Relaxed point defects in Tm2TiO5 (Pnma)

Each is one defect in a periodic cell, named by the atoms that it adds and removes. Nearby atoms may have rearranged, and its site needn't be the most stable one. Unless it was free, the lattice is the bulk crystal's, which may come from another functional.

One interstitial Zr atom (O60Ti12Tm24Zr, charge +4), loosely relaxed in r2SCAN:
97
Lattice="10.1788 0 0 0 10.8595 0 0 0 11.119" pbc="T T T"
O 1.835 0.611 0.458
O 2.313 4.524 0.543
O 1.82 8.432 0.463
Tm 3.808 2.816 0.719
Tm 3.81 6.232 0.721
Tm 3.77 9.956 0.691
O 4.874 0.924 1.14
O 4.872 8.125 1.14
O 5.091 4.523 1.178
O 7.553 0.838 1.252
Ti 8.433 2.693 1.328
O 7.831 4.524 1.287
Ti 8.433 6.355 1.329
O 7.552 8.209 1.254
Ti 8.234 9.954 1.465
O 10.155 2.671 1.753
O 10.153 6.373 1.76
O 10.056 9.958 1.855
O 2.529 2.697 2.524
Tm 1.18 4.523 2.501
O 2.529 6.35 2.525
Tm 1.223 0.96 2.639
Tm 1.223 8.087 2.637
O 2.478 9.954 2.579
O 7.62 2.675 3.015
O 7.618 6.371 3.015
Tm 6.227 0.937 3.13
Tm 6.362 4.523 3.099
Tm 6.227 8.109 3.129
O 7.534 9.954 3.145
O 5.088 2.759 3.823
O 5.088 6.288 3.824
O 5.058 9.953 3.815
O 2.707 0.927 4.316
Ti 3.362 2.747 4.263
O 2.642 4.523 4.251
Ti 3.363 6.3 4.263
O 2.707 8.12 4.317
Ti 3.344 9.953 4.267
O 10.128 0.904 4.425
O 10.14 4.525 4.421
O 10.129 8.143 4.424
Tm 8.84 2.718 4.936
Tm 8.838 6.331 4.935
Tm 8.811 9.952 4.942
O 7.421 4.523 5.05
O 7.378 8.104 5.05
O 7.38 0.944 5.051
O 2.846 2.756 6.077
O 2.846 6.288 6.075
O 2.835 9.954 6.087
Tm 1.412 0.915 6.175
Tm 1.399 4.523 6.215
Tm 1.411 8.132 6.174
O 0.088 9.953 6.689
O 0.109 2.687 6.784
O 0.108 6.36 6.78
Ti 6.872 8.112 6.849
O 7.478 9.953 6.783
Ti 6.875 0.935 6.852
O 7.573 2.725 6.862
Ti 6.899 4.523 6.852
O 7.572 6.322 6.862
O 5.158 4.523 7.232
O 5.157 0.934 7.291
O 5.156 8.113 7.291
O 2.704 0.936 8.028
Tm 3.991 2.773 8.002
Tm 3.993 6.274 8.001
O 2.701 8.106 8.021
Tm 4.007 9.952 7.976
O 2.618 4.525 8.162
Tm 8.941 9.953 8.416
O 7.723 0.884 8.59
Tm 8.998 2.73 8.626
O 7.735 4.525 8.585
Tm 9 6.319 8.625
O 7.721 8.163 8.587
O 0.179 0.676 9.416
O 0.067 4.527 9.447
O 0.178 8.372 9.409
Ti 1.929 8.032 9.648
Ti 1.928 1.021 9.655
O 2.506 9.946 9.782
O 2.535 2.717 9.931
Ti 1.792 4.53 9.851
O 2.544 6.336 9.934
O 5.211 2.751 9.955
O 5.214 6.297 9.955
O 5.29 9.955 9.983
Tm 6.411 1.003 10.421
Tm 6.412 8.046 10.421
Tm 6.568 4.524 10.482
O 7.945 2.678 10.619
O 7.946 6.37 10.619
O 8.624 9.95 10.701
Zr 0.48 9.948 11.009

One interstitial Zr atom (O60Ti12Tm24Zr, charge +2), loosely relaxed in r2SCAN:
97
Lattice="10.1788 0 0 0 10.8595 0 0 0 11.119" pbc="T T T"
O 1.663 0.566 0.489
O 2.09 8.211 0.54
O 2.284 4.528 0.562
Tm 3.783 2.826 0.713
Tm 3.731 6.302 0.693
Tm 3.803 9.92 0.687
O 4.869 0.928 1.158
O 5.054 4.554 1.186
O 4.945 8.136 1.185
O 7.587 0.883 1.261
Ti 8.423 2.713 1.333
O 7.804 4.546 1.301
Ti 8.444 6.374 1.347
O 7.625 8.219 1.265
Ti 8.323 9.993 1.453
O 10.134 2.689 1.799
O 10.17 6.37 1.765
O 10.069 9.826 1.993
O 2.519 2.669 2.533
Tm 1.191 4.51 2.519
Tm 1.195 0.928 2.634
O 2.548 6.312 2.573
O 2.504 9.946 2.583
Tm 1.248 8.071 2.668
O 7.589 2.704 3.016
O 7.618 6.378 3.029
Tm 6.236 0.938 3.127
Tm 6.336 4.541 3.1
Tm 6.258 8.14 3.129
O 7.517 9.976 3.126
O 5.074 2.754 3.845
O 5.11 6.306 3.882
O 5.063 9.97 3.865
O 2.664 0.91 4.338
Ti 3.348 2.718 4.28
O 2.651 4.497 4.275
Ti 3.379 6.291 4.289
O 2.726 8.115 4.342
Ti 3.343 9.959 4.291
O 10.107 0.909 4.439
O 10.129 4.549 4.403
O 10.141 8.114 4.459
Tm 8.818 2.732 4.932
Tm 8.812 9.954 4.935
Tm 8.832 6.337 4.955
O 7.37 0.949 5.055
O 7.403 4.541 5.06
O 7.39 8.13 5.063
O 2.838 2.726 6.093
O 2.852 6.27 6.09
O 2.83 9.954 6.103
Tm 1.377 0.921 6.242
Tm 1.391 4.513 6.216
Tm 1.417 8.129 6.208
O 0.065 2.762 6.695
O 0.101 9.931 6.681
O 0.109 6.341 6.781
O 7.528 9.974 6.802
Ti 6.856 0.922 6.864
O 7.534 2.734 6.863
Ti 6.881 4.539 6.873
O 7.571 6.351 6.869
Ti 6.89 8.145 6.881
O 5.136 0.901 7.281
O 5.143 4.499 7.256
O 5.171 8.118 7.31
Tm 3.948 2.715 8.049
Tm 3.979 6.255 8.021
O 2.717 8.093 8.019
Tm 3.965 9.939 8.026
O 2.697 0.9 8.058
O 2.607 4.457 8.146
Tm 9.014 10.01 8.488
O 7.645 0.895 8.612
Tm 8.982 2.752 8.598
O 7.695 4.572 8.595
Tm 9.023 6.361 8.642
O 7.719 8.197 8.614
O 0.101 1.013 8.982
O 0.057 4.529 9.428
O 0.141 8.29 9.393
Ti 1.753 0.932 9.649
Ti 1.953 7.976 9.678
Ti 1.787 4.462 9.849
O 2.464 9.919 9.822
O 2.586 6.23 9.875
O 2.504 2.65 9.983
O 5.206 2.767 9.976
O 5.234 6.334 9.968
O 5.297 9.962 10.02
Tm 6.419 1.023 10.448
Tm 6.454 8.065 10.448
Tm 6.551 4.555 10.501
O 7.94 2.716 10.622
O 7.962 6.374 10.637
O 8.688 9.985 10.703
Zr 0.629 9.687 11.084

One interstitial Zr atom (O60Ti12Tm24Zr), loosely relaxed in r2SCAN:
97
Lattice="10.1788 0 0 0 10.8595 0 0 0 11.119" pbc="T T T"
O 2.29 0.924 0.545
O 1.975 4.737 0.538
O 1.923 7.915 0.537
Tm 3.728 2.705 0.645
Tm 3.732 6.348 0.653
Tm 3.748 10.019 0.652
O 5.028 0.923 1.145
O 4.935 4.538 1.14
O 4.922 8.166 1.137
O 7.773 0.915 1.251
Ti 8.445 2.751 1.305
O 7.644 4.531 1.272
Ti 8.403 6.35 1.344
O 7.629 8.162 1.274
Ti 8.444 9.938 1.304
O 10.169 2.727 1.783
O 10.166 9.969 1.788
O 10.149 6.336 2.136
Tm 1.209 0.915 2.508
O 2.558 2.734 2.539
O 2.555 9.955 2.532
Tm 1.217 4.53 2.601
O 2.58 6.347 2.588
Tm 1.21 8.159 2.596
O 7.618 2.723 3.007
O 7.614 9.97 3.007
Tm 6.332 0.919 3.055
Tm 6.285 4.534 3.068
O 7.537 6.347 3.083
Tm 6.281 8.16 3.069
O 5.096 9.991 3.842
O 5.1 2.706 3.852
O 5.1 6.348 3.893
O 2.658 0.916 4.267
Ti 3.368 2.712 4.26
O 2.703 4.522 4.323
Ti 3.372 6.349 4.279
O 2.697 8.174 4.321
Ti 3.365 9.983 4.257
O 10.135 0.916 4.42
O 10.124 4.488 4.448
O 10.12 8.201 4.446
Tm 8.815 6.346 4.845
Tm 8.82 2.712 4.923
Tm 8.817 9.979 4.918
O 7.373 0.917 5.032
O 7.391 4.487 5.014
O 7.386 8.205 5.013
O 2.814 2.686 6.075
O 2.793 6.348 6.076
O 2.815 10.005 6.073
Tm 1.393 0.916 6.207
Tm 1.397 4.528 6.189
Tm 1.396 8.165 6.189
O 0.046 6.345 6.668
O 7.41 6.345 6.726
Ti 6.842 0.917 6.847
O 0.083 2.728 6.768
O 7.54 2.707 6.821
Ti 6.816 4.501 6.8
Ti 6.815 8.189 6.798
O 0.081 9.965 6.765
O 7.538 9.986 6.819
O 5.088 4.488 7.197
O 5.088 8.204 7.196
O 5.11 0.918 7.264
O 2.62 4.533 8.032
Tm 3.965 6.347 7.986
O 2.62 8.164 8.03
O 2.588 0.91 8.144
Tm 3.894 2.714 8.056
Tm 3.896 9.976 8.057
Tm 8.859 6.345 8.412
O 7.64 4.523 8.514
O 7.637 8.167 8.512
O 7.692 0.918 8.562
Tm 8.982 2.728 8.61
Tm 8.98 9.962 8.61
O 0.026 0.913 9.427
O 10.171 4.718 9.405
O 10.168 7.979 9.396
Ti 1.812 4.569 9.731
Ti 1.809 8.122 9.73
Ti 1.761 0.914 9.846
O 2.711 6.347 9.776
O 2.461 2.74 9.899
O 5.194 2.727 9.944
O 5.317 6.347 9.927
O 2.466 9.946 9.918
O 5.198 9.977 9.944
Tm 6.518 0.921 10.469
Tm 6.498 4.531 10.456
O 8.123 6.348 10.542
Tm 6.496 8.164 10.453
O 7.946 2.742 10.589
O 7.948 9.949 10.589
Zr 0.291 6.354 10.978

One interstitial Zr atom (O60Ti12Tm24Zr, charge +1, atomic moments summing to 0.8 μB), loosely relaxed in r2SCAN:
97
Lattice="10.1788 0 0 0 10.8595 0 0 0 11.119" pbc="T T T"
O 2.31 0.919 0.535
O 1.844 4.847 0.505
O 1.836 7.839 0.505
Tm 3.771 2.667 0.653
Tm 3.724 6.347 0.672
Tm 3.772 10.03 0.655
O 5.045 0.918 1.144
O 4.898 4.533 1.135
O 4.896 8.162 1.135
O 7.777 0.916 1.257
Ti 8.436 2.746 1.311
O 7.614 4.532 1.274
O 7.61 8.159 1.274
Ti 8.434 9.946 1.312
Ti 8.332 6.347 1.385
O 10.159 2.737 1.774
O 10.157 9.955 1.775
O 10.102 6.342 2.101
Tm 1.202 0.916 2.493
O 2.546 2.75 2.516
O 2.544 9.942 2.515
Tm 1.207 4.526 2.61
O 2.547 6.347 2.592
Tm 1.205 8.165 2.609
O 7.613 2.726 3.013
O 7.612 9.966 3.013
Tm 6.334 0.917 3.068
Tm 6.262 4.522 3.083
O 7.507 6.346 3.105
Tm 6.261 8.17 3.084
O 5.088 2.698 3.838
O 5.087 9.995 3.835
O 5.082 6.347 3.88
O 2.648 0.917 4.243
Ti 3.358 2.709 4.251
O 2.695 4.518 4.32
Ti 3.359 6.349 4.278
O 2.692 8.177 4.319
Ti 3.357 9.986 4.251
O 10.136 0.916 4.412
O 10.118 4.5 4.439
O 10.116 8.191 4.438
Tm 8.823 2.712 4.921
Tm 8.802 6.346 4.864
Tm 8.822 9.98 4.922
O 7.377 0.917 5.034
O 7.384 4.484 5.021
O 7.382 8.209 5.021
O 2.821 2.678 6.068
O 2.799 6.348 6.075
O 2.822 10.014 6.069
Tm 1.393 0.916 6.2
Tm 1.395 4.528 6.184
Tm 1.394 8.166 6.184
O 0.046 6.346 6.666
O 7.403 6.346 6.736
Ti 6.852 0.919 6.849
O 0.092 2.732 6.767
O 7.553 2.705 6.826
Ti 6.827 4.494 6.808
Ti 6.827 8.199 6.808
O 0.09 9.961 6.768
O 7.551 9.99 6.827
O 5.101 4.477 7.21
O 5.101 8.216 7.212
O 5.121 0.918 7.273
Tm 3.906 2.711 8.05
O 2.629 4.535 8.019
Tm 4.008 6.347 7.958
O 2.627 8.161 8.02
Tm 3.906 9.983 8.051
O 2.593 0.916 8.157
Tm 8.864 6.347 8.406
O 7.667 4.52 8.519
O 7.667 8.172 8.52
O 7.714 0.918 8.563
Tm 8.995 2.724 8.611
Tm 8.993 9.97 8.611
O 0.04 0.917 9.436
O 0.032 4.762 9.42
O 0.033 7.928 9.422
Ti 1.848 4.596 9.712
Ti 1.847 8.101 9.714
Ti 1.769 0.919 9.847
O 2.806 6.35 9.764
O 5.203 2.716 9.944
O 2.461 2.776 9.921
O 5.37 6.345 9.919
O 2.46 9.92 9.925
O 5.203 9.978 9.945
Tm 6.491 4.519 10.443
Tm 6.489 8.172 10.442
Tm 6.539 0.918 10.458
O 7.961 2.745 10.592
O 8.168 6.344 10.557
O 7.959 9.947 10.593
Zr 0.216 6.342 11.022

One interstitial Zr atom (O60Ti12Tm24Zr, charge +3, atomic moments summing to 0.9 μB), loosely relaxed in r2SCAN:
97
Lattice="10.1788 0 0 0 10.8595 0 0 0 11.119" pbc="T T T"
O 1.824 0.579 0.465
O 2.323 4.523 0.544
O 1.834 8.465 0.469
Tm 3.817 2.808 0.703
Tm 3.815 6.242 0.702
Tm 3.753 9.953 0.675
O 4.885 0.918 1.144
O 4.886 8.13 1.145
O 5.089 4.525 1.171
O 7.583 0.877 1.279
Ti 8.439 2.697 1.335
O 7.815 4.524 1.283
Ti 8.439 6.352 1.336
O 7.582 8.17 1.281
Ti 8.233 9.954 1.46
O 10.161 2.68 1.766
O 10.161 6.369 1.766
O 10.053 9.947 1.895
O 2.538 2.688 2.516
Tm 1.194 4.524 2.497
O 2.539 6.359 2.517
Tm 1.225 0.941 2.626
Tm 1.227 8.106 2.627
O 2.501 9.954 2.586
O 7.618 2.695 3.025
O 7.618 6.352 3.026
Tm 6.233 0.937 3.127
Tm 6.357 4.524 3.099
Tm 6.233 8.111 3.128
O 7.498 9.954 3.146
O 5.089 2.757 3.834
O 5.09 6.29 3.836
O 5.066 9.954 3.861
O 2.644 4.524 4.242
O 2.704 0.928 4.319
Ti 3.362 2.743 4.26
Ti 3.362 6.304 4.26
O 2.705 8.12 4.319
Ti 3.348 9.954 4.276
O 10.126 0.907 4.42
O 10.144 4.524 4.421
O 10.128 8.138 4.423
Tm 8.838 2.72 4.932
Tm 8.837 6.328 4.933
Tm 8.803 9.953 4.924
O 7.386 0.951 5.047
O 7.386 8.097 5.047
O 7.413 4.523 5.052
O 2.847 2.763 6.073
O 2.846 6.284 6.073
O 2.824 9.954 6.087
Tm 1.413 0.911 6.179
Tm 1.406 4.523 6.214
Tm 1.414 8.137 6.18
O 0.075 9.954 6.677
Ti 6.864 0.94 6.844
O 0.111 2.691 6.774
O 0.112 6.356 6.774
Ti 6.863 8.107 6.843
O 7.453 9.953 6.772
O 7.576 2.73 6.856
Ti 6.893 4.524 6.857
O 7.576 6.318 6.855
O 5.143 0.947 7.266
O 5.157 4.524 7.257
O 5.142 8.1 7.264
O 2.681 0.938 8.02
Tm 3.974 2.759 8.019
Tm 3.974 6.289 8.02
O 2.683 8.112 8.021
Tm 4.01 9.954 7.975
O 2.618 4.523 8.162
Tm 8.921 9.953 8.414
O 7.714 0.899 8.57
Tm 9.009 2.726 8.623
O 7.744 4.524 8.583
Tm 9.01 6.322 8.622
O 7.713 8.147 8.568
O 0.149 0.652 9.419
O 0.072 4.523 9.445
O 0.147 8.396 9.418
Ti 1.92 0.974 9.679
Ti 1.921 8.074 9.68
O 2.651 9.958 9.762
O 2.539 2.701 9.936
Ti 1.798 4.524 9.853
O 2.537 6.344 9.934
O 5.23 2.739 9.958
O 5.23 6.31 9.958
O 5.339 9.953 9.971
Tm 6.457 0.972 10.439
Tm 6.459 8.077 10.44
Tm 6.575 4.525 10.475
O 7.973 2.682 10.618
O 7.974 6.366 10.618
O 8.443 9.948 10.651
Zr 0.367 9.945 11

One interstitial Zr atom (O60Ti12Tm24Zr, charge +4), loosely relaxed in HSE06:
97
Lattice="10.1788 0 0 0 10.8595 0 0 0 11.119" pbc="T T T"
O 1.827 0.599 0.454
O 2.315 4.524 0.53
O 1.816 8.443 0.456
Tm 3.808 2.817 0.712
Tm 3.808 6.23 0.713
Tm 3.777 9.954 0.693
O 4.872 0.925 1.137
O 4.872 8.122 1.137
O 5.089 4.524 1.175
O 7.564 0.832 1.256
Ti 8.428 2.698 1.335
O 7.825 4.524 1.296
Ti 8.428 6.35 1.336
O 7.564 8.214 1.258
Ti 8.249 9.954 1.468
O 10.136 2.675 1.755
O 10.135 6.372 1.76
O 10.057 9.958 1.846
O 2.524 2.697 2.524
Tm 1.183 4.524 2.498
O 2.524 6.35 2.525
Tm 1.222 0.958 2.633
Tm 1.222 8.089 2.632
O 2.477 9.954 2.582
O 7.61 2.679 3.013
O 7.608 6.368 3.013
Tm 6.233 0.936 3.134
Tm 6.356 4.523 3.107
Tm 6.233 8.111 3.135
O 7.537 9.954 3.134
O 5.074 2.75 3.83
O 5.074 6.293 3.83
O 5.047 9.955 3.82
O 2.647 4.523 4.244
O 2.705 0.926 4.308
Ti 3.358 2.745 4.257
Ti 3.359 6.301 4.257
O 2.707 8.121 4.308
Ti 3.343 9.954 4.262
O 10.134 0.906 4.424
O 10.141 4.525 4.422
O 10.134 8.141 4.424
Tm 8.837 2.718 4.941
Tm 8.837 6.33 4.94
Tm 8.814 9.953 4.945
O 7.38 0.94 5.062
O 7.416 4.524 5.062
O 7.379 8.109 5.061
O 2.843 2.754 6.064
O 2.843 6.29 6.063
O 2.832 9.955 6.076
Tm 1.41 0.915 6.17
Tm 1.396 4.523 6.211
Tm 1.41 8.132 6.17
O 0.083 9.955 6.683
O 0.103 2.687 6.782
O 0.103 6.36 6.78
O 7.482 9.954 6.79
Ti 6.875 0.933 6.856
O 7.567 2.724 6.869
Ti 6.897 4.524 6.859
O 7.567 6.322 6.867
Ti 6.875 8.114 6.856
O 5.167 4.524 7.235
O 5.168 0.933 7.282
O 5.168 8.115 7.282
O 2.708 0.932 8.033
Tm 3.986 2.77 7.995
Tm 3.987 6.277 7.995
O 2.706 8.113 8.029
Tm 4.01 9.954 7.965
O 2.624 4.525 8.167
Tm 8.948 9.953 8.417
O 7.726 0.884 8.587
Tm 8.996 2.73 8.63
O 7.736 4.524 8.583
Tm 8.996 6.318 8.629
O 7.725 8.162 8.586
O 0.199 0.664 9.416
O 0.082 4.528 9.442
O 0.198 8.383 9.411
Ti 1.933 8.04 9.649
Ti 1.934 1.009 9.653
Ti 1.791 4.527 9.846
O 2.522 9.949 9.783
O 2.525 2.707 9.929
O 2.53 6.343 9.93
O 5.205 2.749 9.956
O 5.208 6.295 9.956
O 5.299 9.954 9.985
Tm 6.41 1.006 10.427
Tm 6.412 8.041 10.427
Tm 6.565 4.524 10.486
O 7.94 2.681 10.631
O 7.94 6.367 10.632
O 8.647 9.951 10.709
Zr 0.49 9.95 11.015

One interstitial Zr atom (O60Ti12Tm24Zr, charge +3, atomic moments summing to 0.8 μB), loosely relaxed in HSE06:
97
Lattice="10.1788 0 0 0 10.8595 0 0 0 11.119" pbc="T T T"
O 1.807 0.57 0.453
O 2.326 4.526 0.53
O 1.814 8.47 0.452
Tm 3.82 2.812 0.696
Tm 3.819 6.239 0.695
Tm 3.754 9.953 0.673
O 4.881 0.918 1.137
O 4.882 8.131 1.138
O 5.089 4.526 1.169
O 7.592 0.883 1.281
Ti 8.432 2.702 1.339
O 7.809 4.524 1.291
Ti 8.431 6.346 1.34
O 7.591 8.163 1.283
Ti 8.235 9.954 1.454
O 10.142 2.684 1.763
O 10.142 6.365 1.763
O 10.065 9.949 1.915
O 2.534 2.689 2.516
Tm 1.2 4.524 2.496
O 2.535 6.358 2.518
Tm 1.221 0.938 2.625
Tm 1.222 8.11 2.625
O 2.507 9.954 2.585
O 7.612 2.698 3.026
O 7.613 6.348 3.027
Tm 6.245 0.929 3.128
Tm 6.353 4.523 3.106
Tm 6.246 8.117 3.129
O 7.494 9.954 3.15
O 5.074 2.748 3.841
O 5.075 6.295 3.843
O 5.051 9.955 3.864
O 2.655 4.523 4.238
O 2.702 0.926 4.312
Ti 3.357 2.738 4.255
Ti 3.358 6.308 4.255
O 2.705 8.122 4.313
Ti 3.346 9.954 4.27
O 10.133 0.914 4.426
O 10.149 4.524 4.422
O 10.134 8.132 4.427
Tm 8.841 2.721 4.938
Tm 8.842 6.326 4.938
Tm 8.806 9.953 4.922
O 7.389 0.95 5.058
O 7.41 4.523 5.061
O 7.389 8.099 5.057
O 2.846 2.759 6.066
O 2.846 6.286 6.066
O 2.825 9.955 6.08
Tm 1.41 0.913 6.174
Tm 1.404 4.524 6.207
Tm 1.411 8.134 6.173
O 0.078 9.954 6.674
Ti 6.871 0.938 6.847
O 0.108 2.696 6.778
O 0.109 6.353 6.78
Ti 6.871 8.109 6.846
O 7.457 9.954 6.779
O 7.569 2.73 6.86
Ti 6.893 4.523 6.859
O 7.57 6.316 6.858
O 5.159 0.944 7.26
O 5.166 4.524 7.251
O 5.159 8.106 7.258
O 2.688 0.934 8.031
Tm 3.975 2.755 8.016
Tm 3.976 6.291 8.015
O 2.69 8.115 8.03
Tm 4.014 9.955 7.968
O 2.629 4.524 8.173
Tm 8.93 9.953 8.414
O 7.722 0.901 8.564
Tm 9.002 2.73 8.621
O 7.741 4.524 8.578
Tm 9.002 6.317 8.621
O 7.722 8.144 8.562
O 0.173 0.654 9.42
O 0.09 4.525 9.443
O 0.174 8.392 9.422
Ti 1.921 0.962 9.678
Ti 1.923 8.085 9.676
Ti 1.799 4.524 9.849
O 2.645 9.955 9.757
O 2.517 2.687 9.936
O 2.519 6.36 9.932
O 5.224 2.735 9.96
O 5.224 6.312 9.96
O 5.343 9.954 9.972
Tm 6.463 0.97 10.446
Tm 6.465 8.079 10.447
Tm 6.572 4.525 10.481
O 7.968 2.691 10.624
O 7.969 6.358 10.624
O 8.451 9.95 10.631
Zr 0.339 9.951 11.03

One interstitial Zr atom (O60Ti12Tm24Zr, charge +2), relaxed in HSE06:
97
Lattice="10.1788 0 0 0 10.8595 0 0 0 11.119" pbc="T T T"
O 1.662 0.56 0.475
O 2.093 8.212 0.539
O 2.286 4.526 0.551
Tm 3.786 2.827 0.707
Tm 3.726 6.303 0.685
Tm 3.809 9.92 0.683
O 4.872 0.93 1.155
O 5.055 4.555 1.182
O 4.947 8.135 1.18
O 7.604 0.872 1.269
Ti 8.418 2.717 1.341
O 7.801 4.547 1.309
O 7.629 8.221 1.267
Ti 8.437 6.371 1.35
Ti 8.338 9.981 1.454
O 10.116 2.693 1.802
O 10.149 6.368 1.763
O 10.066 9.833 1.982
O 2.513 2.671 2.531
Tm 1.194 4.511 2.517
Tm 1.192 0.925 2.623
O 2.539 6.312 2.577
O 2.5 9.946 2.584
Tm 1.245 8.073 2.661
O 7.581 2.705 3.016
O 7.609 6.38 3.026
Tm 6.243 0.934 3.132
Tm 6.332 4.543 3.108
Tm 6.258 8.141 3.132
O 7.523 9.974 3.114
O 5.059 2.745 3.848
O 5.09 6.31 3.88
O 5.047 9.971 3.861
O 2.661 0.91 4.327
Ti 3.342 2.716 4.273
O 2.653 4.495 4.27
Ti 3.372 6.291 4.286
O 2.723 8.115 4.336
Ti 3.339 9.958 4.285
O 10.111 0.909 4.437
O 10.13 4.552 4.404
O 10.146 8.116 4.457
Tm 8.819 2.733 4.939
Tm 8.818 9.954 4.941
Tm 8.833 6.341 4.961
O 7.372 0.945 5.068
O 7.401 4.543 5.073
O 7.389 8.136 5.072
O 2.834 2.722 6.081
O 2.845 6.271 6.081
O 2.826 9.955 6.092
Tm 1.374 0.919 6.235
Tm 1.386 4.512 6.21
Tm 1.414 8.129 6.206
O 0.061 2.759 6.695
O 0.097 9.934 6.684
O 0.104 6.342 6.781
O 7.535 9.973 6.812
Ti 6.863 0.92 6.874
O 7.534 2.734 6.872
Ti 6.882 4.54 6.882
O 7.57 6.352 6.876
Ti 6.89 8.146 6.885
O 5.152 0.896 7.277
O 5.155 4.504 7.258
O 5.182 8.119 7.299
Tm 3.949 2.714 8.04
Tm 3.969 6.257 8.018
O 2.722 8.097 8.021
Tm 3.963 9.935 8.019
O 2.701 0.897 8.064
O 2.61 4.453 8.148
Tm 9.018 10.008 8.497
O 7.656 0.896 8.614
Tm 8.982 2.753 8.605
O 7.701 4.574 8.595
Tm 9.025 6.368 8.648
O 7.718 8.197 8.612
O 0.12 1.017 8.985
O 0.073 4.532 9.43
O 0.153 8.296 9.395
Ti 1.758 0.931 9.647
Ti 1.961 7.987 9.682
Ti 1.788 4.463 9.845
O 2.465 9.924 9.821
O 2.576 6.23 9.869
O 2.501 2.648 9.978
O 5.205 2.762 9.977
O 5.228 6.332 9.969
O 5.305 9.963 10.021
Tm 6.421 1.023 10.456
Tm 6.548 4.555 10.503
Tm 6.446 8.059 10.45
O 7.937 2.718 10.636
O 7.953 6.373 10.647
O 8.701 9.982 10.72
Zr 0.642 9.675 11.075

One interstitial Zr atom (O60Ti12Tm24Zr, charge +1, atomic moments summing to 0.8 μB), loosely relaxed in HSE06:
97
Lattice="10.1788 0 0 0 10.8595 0 0 0 11.119" pbc="T T T"
O 2.311 0.915 0.517
O 1.819 4.875 0.481
O 1.815 7.816 0.479
Tm 3.777 2.659 0.64
Tm 3.78 10.037 0.642
Tm 3.735 6.345 0.672
O 5.044 0.919 1.143
O 4.891 4.53 1.13
O 4.888 8.163 1.129
O 7.759 0.917 1.266
Ti 8.422 2.74 1.32
O 7.605 4.502 1.281
O 7.602 8.192 1.282
Ti 8.421 9.954 1.32
Ti 8.315 6.348 1.403
O 10.138 2.738 1.767
O 10.136 9.956 1.768
O 10.102 6.343 2.102
Tm 1.203 0.916 2.486
O 2.538 2.749 2.508
O 2.537 9.943 2.508
Tm 1.202 4.53 2.608
O 2.548 6.346 2.586
Tm 1.2 8.162 2.607
O 7.606 2.718 3.022
O 7.606 9.976 3.022
Tm 6.33 0.917 3.08
Tm 6.264 4.519 3.089
O 7.482 6.347 3.119
Tm 6.263 8.175 3.09
O 5.066 2.7 3.844
O 5.065 9.997 3.843
O 5.062 6.346 3.882
O 2.65 0.917 4.235
Ti 3.347 2.711 4.242
Ti 3.347 9.983 4.242
O 2.689 4.518 4.308
Ti 3.352 6.347 4.267
O 2.688 8.176 4.308
O 10.141 0.916 4.416
O 10.122 4.498 4.438
O 10.121 8.194 4.438
Tm 8.824 2.712 4.927
Tm 8.805 6.346 4.862
Tm 8.824 9.982 4.926
O 7.376 0.917 5.049
O 7.388 4.485 5.032
O 7.387 8.208 5.032
O 2.822 2.684 6.059
O 2.804 6.346 6.063
O 2.823 10.011 6.059
Tm 1.396 0.916 6.194
Tm 1.396 4.53 6.177
Tm 1.396 8.164 6.176
O 0.045 6.345 6.662
O 7.404 6.346 6.746
O 0.091 2.73 6.77
O 7.553 2.703 6.832
Ti 6.839 4.494 6.812
Ti 6.84 8.199 6.812
O 0.091 9.963 6.769
O 7.553 9.991 6.832
Ti 6.855 0.917 6.854
O 5.123 4.475 7.212
O 5.124 8.216 7.213
O 5.135 0.916 7.271
Tm 4.026 6.346 7.948
Tm 3.905 2.716 8.049
O 2.632 4.542 8.024
O 2.632 8.153 8.023
Tm 3.906 9.977 8.048
O 2.603 0.916 8.167
Tm 8.87 6.346 8.406
O 7.683 4.519 8.514
O 7.685 8.174 8.515
O 7.719 0.917 8.559
Tm 8.993 2.719 8.613
Tm 8.992 9.975 8.613
O 0.062 0.914 9.436
O 0.057 4.786 9.439
O 0.06 7.902 9.438
Ti 1.859 4.622 9.71
Ti 1.86 8.072 9.71
Ti 1.772 0.916 9.842
O 2.846 6.348 9.758
O 5.199 2.714 9.945
O 2.443 2.794 9.918
O 5.385 6.347 9.916
O 2.445 9.896 9.919
O 5.199 9.981 9.945
Tm 6.503 4.527 10.449
Tm 6.503 8.169 10.449
Tm 6.538 0.916 10.462
O 7.963 2.737 10.597
O 8.155 6.346 10.562
O 7.964 9.957 10.597
Zr 0.188 6.342 11.038
